Relaxed structures from a DFT study of these cases:
- (cyclopentadienyl)tris(dimethylamido)hafnium adsorbed on a full inhibitor layer of 1-hexyne (bound by BuCCH → C6H9* + ½ H2; 6.3 per nm²) on bare Ru(0001)
- the reaction HfCp(NMe2)3 → C11H22HfN3* + H* (by C-H scission; HfCp(NMe2)3 = (cyclopentadienyl)tris(dimethylamido)hafnium) at a full inhibitor layer of 1-hexyne (bound by BuCCH → C6H9* + ½ H2; 6.3 per nm²) on bare Ru(0001)
- the reaction HfCp(NMe2)3 → Hf(C5H5)(NMe2)2* + NMe2* (HfCp(NMe2)3 = (cyclopentadienyl)tris(dimethylamido)hafnium) at a full inhibitor layer of 1-hexyne (bound by BuCCH → C6H9* + ½ H2; 6.3 per nm²) on bare Ru(0001)
- (cyclopentadienyl)tris(dimethylamido)hafnium adsorbed on a full inhibitor layer of 1-hexyne (bound by BuCCH → C6H9* + ½ H2; 6.3 per nm²), less one molecule per cell, on bare Ru(0001)
- the reaction HfCp(NMe2)3 → C11H22HfN3* + H* (by C-H scission; HfCp(NMe2)3 = (cyclopentadienyl)tris(dimethylamido)hafnium) at a full inhibitor layer of 1-hexyne (bound by BuCCH → C6H9* + ½ H2; 6.3 per nm²), less one molecule per cell, on bare Ru(0001)
- the reaction HfCp(NMe2)3 → Hf(C5H5)(NMe2)2* + NMe2* (HfCp(NMe2)3 = (cyclopentadienyl)tris(dimethylamido)hafnium) at a full inhibitor layer of 1-hexyne (bound by BuCCH → C6H9* + ½ H2; 6.3 per nm²), less one molecule per cell, on bare Ru(0001)

They can include metastable forms and reference structures, such as a clean host or a free molecule. Learned potentials proposed many of the starting structures, and made any amorphous part.

A slab (C71H113HfN3Ru100), relaxed in r2SCAN+rVV10 with the first 50 atoms held:
288
Lattice="13.485 0 0 -6.7425 11.6784 0 0 0 35" pbc="T T F"
Ru 0 1.557 6
Ru 2.697 1.557 6
Ru 5.394 1.557 6
Ru 8.091 1.557 6
Ru 10.788 1.557 6
Ru -1.349 3.893 6
Ru 1.348 3.893 6
Ru 4.045 3.893 6
Ru 6.742 3.893 6
Ru 9.439 3.893 6
Ru -2.697 6.229 6
Ru 0 6.229 6
Ru 2.697 6.229 6
Ru 5.394 6.229 6
Ru 8.091 6.229 6
Ru -4.046 8.564 6
Ru -1.349 8.564 6
Ru 1.348 8.564 6
Ru 4.045 8.564 6
Ru 6.742 8.564 6
Ru -5.394 10.9 6
Ru -2.697 10.9 6
Ru 0 10.9 6
Ru 2.697 10.9 6
Ru 5.394 10.9 6
Ru 1.348 0.779 8.126
Ru 4.045 0.779 8.126
Ru 6.742 0.779 8.126
Ru 9.439 0.779 8.126
Ru 12.136 0.779 8.126
Ru 0 3.114 8.126
Ru 2.697 3.114 8.126
Ru 5.394 3.114 8.126
Ru 8.091 3.114 8.126
Ru 10.788 3.114 8.126
Ru -1.349 5.45 8.126
Ru 1.348 5.45 8.126
Ru 4.045 5.45 8.126
Ru 6.742 5.45 8.126
Ru 9.439 5.45 8.126
Ru -2.697 7.786 8.126
Ru 0 7.786 8.126
Ru 2.697 7.786 8.126
Ru 5.394 7.786 8.126
Ru 8.091 7.786 8.126
Ru -4.046 10.121 8.126
Ru -1.349 10.121 8.126
Ru 1.348 10.121 8.126
Ru 4.045 10.121 8.126
Ru 6.742 10.121 8.126
Ru 5.405 1.548 10.222
Ru 8.085 1.546 10.221
Ru 2.701 1.56 10.221
Ru 10.788 1.554 10.217
Ru -1.337 3.885 10.219
Ru 1.343 3.881 10.226
Ru 4.045 3.894 10.22
Ru 9.444 3.898 10.21
Ru -2.694 6.231 10.214
Ru 2.703 6.231 10.222
Ru 5.403 6.218 10.223
Ru 8.084 6.219 10.219
Ru -4.039 8.567 10.212
Ru -1.335 8.557 10.218
Ru 1.344 8.554 10.228
Ru 4.045 8.566 10.222
Ru -5.402 10.89 10.22
Ru -2.694 10.904 10.215
Ru 2.702 10.901 10.222
Ru 5.403 10.89 10.228
Ru -0.001 1.584 10.273
Ru 6.742 3.923 10.266
Ru 0.005 6.257 10.271
Ru 6.743 8.594 10.267
Ru 0.007 10.93 10.272
Ru 4.072 0.717 12.321
Ru 9.414 0.723 12.318
Ru 1.384 0.77 12.33
Ru 12.099 0.764 12.348
Ru 2.678 3.05 12.329
Ru 5.362 3.102 12.334
Ru 8.129 3.118 12.318
Ru 10.81 3.054 12.3
Ru -1.38 5.446 12.331
Ru 1.387 5.436 12.333
Ru 4.072 5.385 12.325
Ru 9.421 5.394 12.309
Ru -2.668 7.73 12.305
Ru 2.677 7.723 12.331
Ru 5.364 7.773 12.333
Ru 8.132 7.784 12.322
Ru -4.063 10.063 12.307
Ru -1.376 10.118 12.328
Ru 1.391 10.112 12.341
Ru 4.071 10.056 12.329
Ru 6.748 0.67 12.607
Ru -0.004 3.001 12.591
Ru 6.75 5.341 12.593
Ru 0.006 7.676 12.598
Ru 6.753 10.012 12.593
C 5.231 1.792 13.739
C 8.258 1.832 13.725
C -1.516 4.125 13.716
C 1.506 4.126 13.737
C 5.236 6.459 13.734
C 8.259 6.482 13.722
C -1.507 8.81 13.722
C -5.223 11.143 13.73
C 5.24 11.115 13.75
C 1.519 8.809 13.754
C -1.591 2.846 14.131
C 8.321 5.212 14.149
C -1.571 7.537 14.144
C -5.147 9.87 14.146
C 5.182 0.518 14.161
C 8.305 0.569 14.17
C 1.544 2.852 14.16
C 5.2 5.187 14.159
C 1.552 7.533 14.167
C 5.203 9.837 14.161
H 2.373 1.325 15.344
H 4.38 3.649 15.333
H 2.377 5.982 15.322
H 4.431 8.242 15.294
H 10.606 1.849 15.448
C 11.646 2.194 15.446
H 9.6 4.169 15.428
C 5.124 4.441 15.443
C 8.566 4.533 15.448
H -2.848 6.506 15.436
C 1.639 6.778 15.446
C -1.81 6.858 15.445
H -3.876 8.769 15.39
C 5.141 9.061 15.431
C -4.895 9.171 15.434
H -2.475 10.725 15.363
H 2.896 11.29 15.434
H 12.244 1.282 15.535
C 1.63 2.119 15.452
H 7.959 3.626 15.514
H -1.212 5.944 15.502
H 7.955 8.284 15.506
C -1.671 11.463 15.451
C 1.847 11.6 15.478
H 0.687 1.585 15.611
H 6.067 3.904 15.583
H 0.693 6.247 15.595
H 6.104 8.562 15.569
H 1.281 10.668 15.571
H -0.764 10.865 15.587
H -2.185 4.039 16.496
H 5.494 1.543 16.643
H 8.894 1.767 16.559
C -1.581 3.135 16.616
H 2.993 3.286 16.649
H -0.544 3.477 16.574
H 1.369 3.917 16.632
H 8.948 6.329 16.583
H -2.158 8.655 16.585
H -4.385 10.912 16.603
C 4.842 0.664 16.68
C 8.369 0.817 16.701
H 3.823 1.058 16.669
C 1.944 2.986 16.673
C 4.827 5.285 16.682
C 8.349 5.417 16.675
H 3.778 5.59 16.675
H 7.309 5.752 16.709
H 5.408 6.213 16.658
C 1.961 7.609 16.689
C -1.566 7.739 16.668
H 3.014 7.896 16.674
H -0.525 8.066 16.685
H 1.394 8.547 16.68
C 4.788 9.856 16.686
C -5.057 10.05 16.672
H 3.717 10.059 16.689
H 7.414 10.464 16.701
H 5.289 10.832 16.676
H 7.312 1.072 16.786
H 9.946 0.038 17.915
H 4.583 3.559 17.938
H 6.189 4.223 17.948
H 9.774 4.408 17.901
H 2.196 5.875 17.93
H -2.972 6.719 17.912
C -1.915 6.992 17.948
H 4.663 8.119 17.943
H -3.728 8.918 17.908
H 6.224 8.885 17.943
C -4.762 9.265 17.944
C 8.862 0.147 17.978
H 2.179 1.294 17.983
H 0.585 1.98 17.98
C 1.643 2.249 17.973
C 11.624 2.513 17.976
H 8.176 3.722 17.979
C 5.133 4.505 17.956
C 8.717 4.675 17.953
H -1.373 6.041 17.96
H 0.597 6.554 17.96
C 1.655 6.825 17.96
H 8.115 8.353 17.958
C 5.154 9.098 17.955
H -2.312 10.674 17.966
H 1.719 10.804 18.026
H -0.639 11.169 17.961
C -1.664 11.558 17.964
H 12.155 1.557 18.058
H 10.563 2.263 18.051
H -0.502 3.925 18.888
C -1.458 3.447 19.111
C 4.834 0.692 19.227
H 5.42 1.616 19.224
C 1.98 3.049 19.224
H 1.585 4.066 19.158
H -2.187 4.249 19.246
C 4.812 5.258 19.24
C 8.449 5.449 19.237
C 1.998 7.567 19.244
C -1.631 7.757 19.234
C 4.79 9.845 19.23
C -4.992 10.06 19.22
H 5.204 10.856 19.221
C 8.51 0.885 19.262
H 3.787 0.98 19.317
H 8.914 1.901 19.265
H 3.74 5.426 19.348
H 7.4 5.733 19.316
H 5.298 6.237 19.257
H 9.04 6.367 19.285
H 3.074 7.707 19.349
H -0.583 8.052 19.296
H 1.538 8.559 19.261
H -2.229 8.669 19.303
H 3.71 9.941 19.345
H 7.46 10.405 19.287
H -4.346 10.941 19.254
H 7.431 0.964 19.394
H 3.058 3.131 19.37
H 5.099 0.13 20.126
H 8.917 0.367 20.134
H 1.558 2.598 20.125
H -1.343 2.938 20.068
H 5.149 4.705 20.12
H 8.699 4.851 20.117
H 1.647 7.023 20.125
H -1.856 7.148 20.113
H 5.177 9.343 20.121
H -4.783 9.46 20.11
H -0.05 0.646 20.546
H -0.156 5.174 20.93
H 11.058 1.65 21.304
C 12.952 0.487 21.5
H 2.3 0.67 21.511
H 3.531 1.929 21.606
H -2.441 4.537 21.659
C 11.704 1.023 21.899
H 1.228 4.645 21.902
C 0.188 4.972 21.957
C 2.852 1.306 22.204
H 0.155 5.93 22.5
N -0.629 3.97 22.608
H -5.835 10.855 22.586
C 6.714 11.392 22.574
C -2.015 4.385 22.663
H 3.484 0.659 22.833
N 1.964 2.124 22.998
H 3.335 3.731 23.137
C 11.451 0.599 23.224
H 10.854 3.641 23.178
H -2.128 5.333 23.21
Hf -0.049 2.161 23.348
C 5.789 11.463 23.638
H 10.584 0.849 23.818
C 2.745 3.068 23.788
H 2.098 3.693 24.407
H 3.451 2.55 24.454
H 5.891 10.991 24.603
H -1.071 4.407 25.312
N -0.154 2.524 25.359
H 0.835 0.72 25.803
C -0.727 3.666 26.034
C 0.338 1.551 26.311
H -1.581 3.385 26.67
H 0.011 4.153 26.691
H -0.466 1.131 26.936
H 1.076 2 26.993

A slab (C71H113HfN3Ru100), relaxed in r2SCAN+rVV10 with the first 50 atoms held:
288
Lattice="13.485 0 0 -6.7425 11.6784 0 0 0 35" pbc="T T F"
Ru 0 1.557 6
Ru 2.697 1.557 6
Ru 5.394 1.557 6
Ru 8.091 1.557 6
Ru 10.788 1.557 6
Ru -1.349 3.893 6
Ru 1.348 3.893 6
Ru 4.045 3.893 6
Ru 6.742 3.893 6
Ru 9.439 3.893 6
Ru -2.697 6.229 6
Ru 0 6.229 6
Ru 2.697 6.229 6
Ru 5.394 6.229 6
Ru 8.091 6.229 6
Ru -4.046 8.564 6
Ru -1.349 8.564 6
Ru 1.348 8.564 6
Ru 4.045 8.564 6
Ru 6.742 8.564 6
Ru -5.394 10.9 6
Ru -2.697 10.9 6
Ru 0 10.9 6
Ru 2.697 10.9 6
Ru 5.394 10.9 6
Ru 1.348 0.779 8.126
Ru 4.045 0.779 8.126
Ru 6.742 0.779 8.126
Ru 9.439 0.779 8.126
Ru 12.136 0.779 8.126
Ru 0 3.114 8.126
Ru 2.697 3.114 8.126
Ru 5.394 3.114 8.126
Ru 8.091 3.114 8.126
Ru 10.788 3.114 8.126
Ru -1.349 5.45 8.126
Ru 1.348 5.45 8.126
Ru 4.045 5.45 8.126
Ru 6.742 5.45 8.126
Ru 9.439 5.45 8.126
Ru -2.697 7.786 8.126
Ru 0 7.786 8.126
Ru 2.697 7.786 8.126
Ru 5.394 7.786 8.126
Ru 8.091 7.786 8.126
Ru -4.046 10.121 8.126
Ru -1.349 10.121 8.126
Ru 1.348 10.121 8.126
Ru 4.045 10.121 8.126
Ru 6.742 10.121 8.126
Ru 5.404 1.547 10.221
Ru 8.084 1.544 10.222
Ru 2.702 1.559 10.22
Ru 10.788 1.554 10.216
Ru -1.337 3.884 10.218
Ru 1.343 3.88 10.224
Ru 4.045 3.893 10.219
Ru 9.445 3.896 10.21
Ru -2.695 6.23 10.212
Ru 2.703 6.229 10.221
Ru 5.403 6.218 10.222
Ru 8.084 6.218 10.218
Ru -4.039 8.566 10.211
Ru -1.335 8.556 10.219
Ru 1.345 8.553 10.227
Ru 4.045 8.564 10.221
Ru -5.402 10.89 10.218
Ru -2.693 10.902 10.214
Ru 2.704 10.9 10.221
Ru 5.403 10.889 10.227
Ru -0.001 1.583 10.274
Ru 6.742 3.921 10.268
Ru 0.006 6.256 10.271
Ru 6.743 8.592 10.269
Ru 0.007 10.928 10.274
Ru 4.071 0.714 12.319
Ru 9.414 0.719 12.317
Ru 1.386 0.767 12.331
Ru 12.097 0.76 12.345
Ru 2.678 3.047 12.326
Ru 5.36 3.099 12.335
Ru 8.131 3.112 12.321
Ru 10.812 3.053 12.3
Ru -1.382 5.444 12.329
Ru 1.389 5.432 12.335
Ru 4.071 5.383 12.323
Ru 9.421 5.391 12.306
Ru -2.668 7.726 12.305
Ru 2.678 7.719 12.329
Ru 5.362 7.768 12.336
Ru 8.134 7.78 12.323
Ru -4.062 10.062 12.301
Ru -1.379 10.111 12.331
Ru 1.392 10.108 12.341
Ru 4.071 10.053 12.329
Ru 6.745 0.663 12.605
Ru -0.008 2.998 12.587
Ru 6.75 5.336 12.591
Ru 0.005 7.671 12.597
Ru 6.751 10.006 12.591
C 5.23 1.787 13.739
C 8.256 1.819 13.723
C -1.517 4.131 13.719
C 1.503 4.114 13.733
C 5.238 6.449 13.735
C 8.259 6.473 13.719
C -1.508 8.8 13.726
C 1.517 8.8 13.748
C -5.224 11.132 13.726
C 5.239 11.114 13.748
C 1.531 2.835 14.146
C -1.588 2.858 14.14
C 8.322 5.202 14.144
C -1.569 7.525 14.145
C -5.147 9.857 14.138
C 5.177 0.517 14.166
C 8.296 0.552 14.161
C 5.198 5.176 14.158
C 1.551 7.524 14.164
C 5.211 9.836 14.162
H 2.344 1.307 15.342
H 4.375 3.639 15.336
H 2.37 5.974 15.328
H 4.446 8.251 15.317
H 10.584 1.859 15.421
C 1.598 2.1 15.438
C 11.63 2.189 15.442
H 9.608 4.174 15.429
C 5.118 4.433 15.446
C 8.57 4.527 15.446
H -2.848 6.499 15.441
C -1.806 6.841 15.445
C 1.639 6.778 15.449
H -3.864 8.752 15.362
C -4.886 9.146 15.416
C 5.156 9.072 15.441
H -2.475 10.718 15.366
H 2.881 11.293 15.446
H 12.208 1.263 15.515
H 7.97 3.615 15.512
H -1.217 5.921 15.496
H 7.972 8.253 15.478
H 1.278 10.631 15.538
C -1.686 11.47 15.462
C 1.824 11.577 15.468
H 0.655 1.564 15.58
H 6.062 3.898 15.591
H 0.69 6.257 15.607
H 6.12 8.576 15.58
H -0.771 10.888 15.62
H 3.769 1.064 16.64
H 8.819 1.733 16.571
H 2.937 3.278 16.649
H 1.311 3.902 16.596
H -2.19 4.002 16.56
H 8.947 6.321 16.582
H -2.139 8.637 16.59
H -4.365 10.855 16.629
C 4.789 0.678 16.68
C 8.296 0.779 16.689
H 7.235 1.028 16.737
H 5.435 1.561 16.656
C 1.888 2.973 16.656
C -1.618 3.074 16.662
H -0.571 3.38 16.701
C 4.814 5.28 16.681
C 8.342 5.413 16.668
H 3.767 5.591 16.661
H 7.304 5.754 16.686
H 5.4 6.205 16.661
C 1.974 7.621 16.68
C -1.55 7.717 16.669
H 3.028 7.905 16.653
H -0.508 8.044 16.676
H 1.41 8.561 16.663
C 4.809 9.885 16.688
C -5.047 9.999 16.671
H 3.74 10.096 16.689
H 7.429 10.422 16.707
H 5.319 10.856 16.664
H 0.514 1.954 17.944
H 10.394 2.143 17.887
C 11.462 2.357 17.941
H 4.539 3.562 17.942
H 9.741 4.398 17.923
H 2.214 5.904 17.944
H -2.944 6.701 17.933
H 8.077 8.278 17.908
H -3.748 8.784 17.856
H 6.236 8.904 17.95
C -4.768 9.168 17.916
H 3.083 11.638 17.936
C 8.744 0.102 17.979
H 2.125 1.31 18.005
H 11.955 1.376 17.977
C 1.566 2.25 17.958
H 8.136 3.726 17.976
H 6.154 4.206 17.959
C 5.102 4.502 17.96
C 8.685 4.674 17.954
H -1.334 6.043 18.003
H 0.617 6.586 17.973
C 1.675 6.856 17.963
C -1.89 6.988 17.962
H 4.657 8.175 17.979
C 5.172 9.141 17.968
H -2.391 10.697 17.968
H 1.569 10.772 18.025
H -0.721 11.192 17.996
C -1.745 11.581 17.976
H 1.41 4.092 19.085
C 4.732 0.72 19.234
C 8.394 0.864 19.25
H 5.313 1.646 19.233
C -1.724 3.126 19.217
C 1.85 3.096 19.192
H -2.207 4.106 19.218
C 4.783 5.262 19.239
C 8.401 5.459 19.227
H 5.266 6.243 19.247
C 2.024 7.615 19.235
C -1.615 7.804 19.219
H 1.565 8.608 19.241
H -2.188 8.734 19.225
C -4.949 9.93 19.217
C 4.843 9.915 19.238
H 5.303 10.909 19.215
H 3.682 1.003 19.316
H 8.848 1.859 19.256
H 2.921 3.229 19.347
H -0.655 3.294 19.346
H 7.365 5.796 19.261
H 9.035 6.347 19.304
H 3.1 7.754 19.337
H -0.561 8.075 19.29
H -5.951 10.358 19.289
H -4.239 10.756 19.289
H 7.317 0.997 19.352
H 3.711 5.429 19.351
H 3.768 10.053 19.359
H 4.994 0.161 20.136
H 8.749 0.337 20.139
H 11.41 2.59 20.1
H 1.43 2.654 20.097
H 5.125 4.717 20.122
H 8.582 4.849 20.116
H 1.675 7.084 20.125
H -1.875 7.248 20.122
H -4.796 9.287 20.088
H 5.214 9.398 20.128
H -0.243 5.263 20.706
H 1.599 0.639 20.844
H -2.668 5.296 21.203
H 11.284 0.404 21.284
H 0.025 0.07 21.401
C 0.984 0.461 21.737
H 9.747 2.521 21.839
H 0.859 4.483 21.848
C -0.061 5.068 21.775
H 2.737 2.427 21.99
C 11.081 0.796 22.271
C -2.384 5.158 22.257
H 0.117 6.044 22.255
H -5.25 11.348 22.311
N -1.178 4.374 22.39
N 0.826 1.67 22.519
C 10.263 1.909 22.564
H -2.253 6.164 22.686
H 10.262 4.689 22.772
C 2.143 2.176 22.882
Hf -0.849 2.576 23.301
H 2.716 1.424 23.447
C 11.578 0.283 23.494
H 2.064 3.07 23.501
H 5.5 11.117 23.604
C 10.259 2.093 23.965
C 11.07 1.083 24.542
H 9.739 2.87 24.507
H -0.634 5.286 24.92
N -0.078 3.274 25.054
H 0.632 1.35 25.521
H 11.271 0.957 25.596
C -0.191 4.592 25.636
H 0.794 4.985 25.931
C 0.528 2.339 25.978
H 1.535 2.666 26.278
H -0.816 4.589 26.543
H -0.063 2.223 26.901

A slab (C60H90Ru100), relaxed in r2SCAN+rVV10 with the first 50 atoms held:
250
Lattice="13.485 0 0 -6.7425 11.6784 0 0 0 27.5" pbc="T T F"
Ru 0 1.557 6
Ru 2.697 1.557 6
Ru 5.394 1.557 6
Ru 8.091 1.557 6
Ru 10.788 1.557 6
Ru -1.349 3.893 6
Ru 1.348 3.893 6
Ru 4.045 3.893 6
Ru 6.742 3.893 6
Ru 9.439 3.893 6
Ru -2.697 6.229 6
Ru 0 6.229 6
Ru 2.697 6.229 6
Ru 5.394 6.229 6
Ru 8.091 6.229 6
Ru -4.046 8.564 6
Ru -1.349 8.564 6
Ru 1.348 8.564 6
Ru 4.045 8.564 6
Ru 6.742 8.564 6
Ru -5.394 10.9 6
Ru -2.697 10.9 6
Ru 0 10.9 6
Ru 2.697 10.9 6
Ru 5.394 10.9 6
Ru 1.348 0.779 8.126
Ru 4.045 0.779 8.126
Ru 6.742 0.779 8.126
Ru 9.439 0.779 8.126
Ru 12.136 0.779 8.126
Ru 0 3.114 8.126
Ru 2.697 3.114 8.126
Ru 5.394 3.114 8.126
Ru 8.091 3.114 8.126
Ru 10.788 3.114 8.126
Ru -1.349 5.45 8.126
Ru 1.348 5.45 8.126
Ru 4.045 5.45 8.126
Ru 6.742 5.45 8.126
Ru 9.439 5.45 8.126
Ru -2.697 7.786 8.126
Ru 0 7.786 8.126
Ru 2.697 7.786 8.126
Ru 5.394 7.786 8.126
Ru 8.091 7.786 8.126
Ru -4.046 10.121 8.126
Ru -1.349 10.121 8.126
Ru 1.348 10.121 8.126
Ru 4.045 10.121 8.126
Ru 6.742 10.121 8.126
Ru 8.084 1.548 10.222
Ru 2.702 1.564 10.221
Ru 5.405 1.55 10.223
Ru 10.789 1.558 10.219
Ru -1.337 3.886 10.219
Ru 1.342 3.883 10.226
Ru 4.044 3.895 10.223
Ru 9.447 3.899 10.213
Ru -2.696 6.234 10.213
Ru 2.703 6.234 10.222
Ru 5.403 6.221 10.223
Ru 8.084 6.22 10.219
Ru -4.039 8.57 10.212
Ru -1.335 8.559 10.219
Ru 1.344 8.556 10.228
Ru 4.045 8.568 10.223
Ru -5.402 10.892 10.219
Ru -2.695 10.906 10.216
Ru 2.704 10.903 10.223
Ru 5.404 10.892 10.228
Ru -0.002 1.589 10.273
Ru 6.741 3.925 10.268
Ru 0.006 6.261 10.269
Ru 6.743 8.596 10.269
Ru 0.008 10.932 10.273
Ru 4.071 0.72 12.322
Ru 9.414 0.724 12.318
Ru 1.384 0.77 12.326
Ru 12.101 0.765 12.344
Ru 2.672 3.051 12.331
Ru 5.362 3.103 12.337
Ru 8.13 3.118 12.319
Ru 10.816 3.057 12.307
Ru -1.38 5.448 12.325
Ru 1.387 5.44 12.333
Ru 4.072 5.387 12.325
Ru 9.419 5.395 12.31
Ru -2.666 7.731 12.306
Ru 2.677 7.724 12.332
Ru 5.363 7.772 12.334
Ru 8.132 7.784 12.321
Ru -4.066 10.065 12.306
Ru -1.377 10.119 12.329
Ru 1.391 10.113 12.341
Ru 4.076 10.058 12.332
Ru 6.747 0.67 12.607
Ru -0.006 3.005 12.603
Ru 6.75 5.342 12.596
Ru 0.002 7.679 12.6
Ru 6.751 10.012 12.6
C 5.23 1.793 13.742
C 8.259 1.831 13.725
C -1.518 4.148 13.726
C 1.508 4.137 13.743
C 5.236 6.459 13.738
C 8.261 6.487 13.724
C -1.511 8.816 13.728
C -5.222 11.149 13.732
C 1.518 8.809 13.752
C 5.238 11.129 13.756
C 8.322 5.216 14.148
C -1.574 7.544 14.149
C -5.144 9.875 14.147
C 5.179 0.52 14.165
C 8.302 0.565 14.163
C -1.589 2.879 14.156
C 1.535 2.863 14.164
C 5.195 5.186 14.161
C 1.549 7.532 14.166
C 5.207 9.852 14.17
H 2.352 1.325 15.337
H 4.364 3.648 15.332
H 2.365 5.977 15.323
H 4.435 8.26 15.307
H 10.589 1.885 15.446
C 1.607 2.116 15.447
H 9.601 4.186 15.44
C 5.11 4.439 15.445
H -2.854 6.507 15.432
C 1.633 6.779 15.446
C -1.814 6.854 15.443
H -3.871 8.77 15.382
C 5.145 9.079 15.442
C -4.891 9.169 15.43
H -2.466 10.711 15.356
H 2.891 11.306 15.444
H 12.214 1.29 15.534
C 11.635 2.215 15.462
H 7.962 3.63 15.515
C 8.563 4.541 15.451
H -1.221 5.937 15.489
H 7.962 8.279 15.491
H 1.289 10.645 15.542
C -1.677 11.463 15.455
C 1.834 11.59 15.47
H 0.664 1.577 15.584
H 6.052 3.901 15.591
H 0.684 6.256 15.597
H 6.109 8.58 15.581
H -0.761 10.882 15.602
H 8.832 1.749 16.57
H -2.179 4.034 16.571
H 8.931 6.342 16.577
H -2.162 8.635 16.609
H -4.374 10.888 16.625
C 4.803 0.659 16.681
C 8.311 0.793 16.69
H 3.78 1.041 16.651
H 7.25 1.04 16.744
H 5.445 1.545 16.662
C 1.904 2.962 16.684
C -1.608 3.106 16.678
H 2.953 3.264 16.68
H -0.56 3.41 16.71
H 1.327 3.894 16.653
C 4.805 5.284 16.683
C 8.33 5.432 16.669
H 3.756 5.586 16.669
H 7.29 5.768 16.685
H 5.384 6.214 16.661
C 1.963 7.612 16.685
C -1.567 7.719 16.677
H 3.017 7.892 16.667
H -0.527 8.05 16.694
H 1.402 8.554 16.672
C 4.793 9.88 16.694
C -5.056 10.033 16.676
H 3.723 10.087 16.693
H 7.419 10.457 16.703
H 5.3 10.852 16.683
H 2.123 1.236 17.945
H 10.41 2.184 17.922
H 4.565 3.555 17.936
H 9.736 4.43 17.925
H 2.181 5.881 17.94
H -2.965 6.674 17.91
H 8.072 8.326 17.932
H -3.759 8.848 17.895
C -4.783 9.223 17.936
H 3.108 11.665 17.934
C 8.768 0.118 17.978
H 11.975 1.424 18.012
H 0.53 1.927 17.962
C 1.59 2.192 17.962
C 11.478 2.402 17.967
H 8.133 3.755 17.993
H 6.165 4.232 17.958
C 5.107 4.506 17.959
C 8.68 4.704 17.959
H -1.357 6.012 17.964
H 0.59 6.578 17.959
C 1.65 6.838 17.96
C -1.911 6.959 17.951
H 4.654 8.146 17.953
H 6.22 8.903 17.958
C 5.151 9.121 17.966
H -2.362 10.663 17.957
H 1.603 10.784 18.022
H -0.692 11.164 17.974
C -1.718 11.549 17.967
C 4.765 0.677 19.232
C 8.41 0.875 19.249
H 5.335 1.61 19.23
C 1.931 2.952 19.235
C -1.705 3.185 19.237
C 4.771 5.256 19.24
C 8.402 5.502 19.226
C 1.996 7.59 19.237
C -1.641 7.729 19.237
H 1.541 8.584 19.244
C 4.79 9.864 19.245
C -4.991 10.001 19.226
H 3.713 0.947 19.325
H 8.845 1.877 19.255
H 3.004 3.126 19.321
H -0.641 3.403 19.325
H 1.442 3.93 19.252
H -2.233 4.141 19.254
H 3.696 5.403 19.347
H 7.356 5.805 19.28
H 5.238 6.244 19.254
H 9.006 6.411 19.268
H 3.072 7.725 19.342
H -0.596 8.031 19.304
H -2.244 8.638 19.295
H 3.711 9.988 19.343
H -6.001 10.412 19.279
H -4.293 10.837 19.297
H 5.236 10.864 19.26
H 7.332 0.986 19.356
H 5.043 0.117 20.128
H 8.78 0.352 20.135
H 1.614 2.403 20.125
H 11.478 2.627 20.126
H 5.119 4.712 20.122
H 8.626 4.916 20.12
H -1.871 7.123 20.116
H 1.642 7.056 20.123
H 5.146 9.329 20.129
H -4.841 9.368 20.104
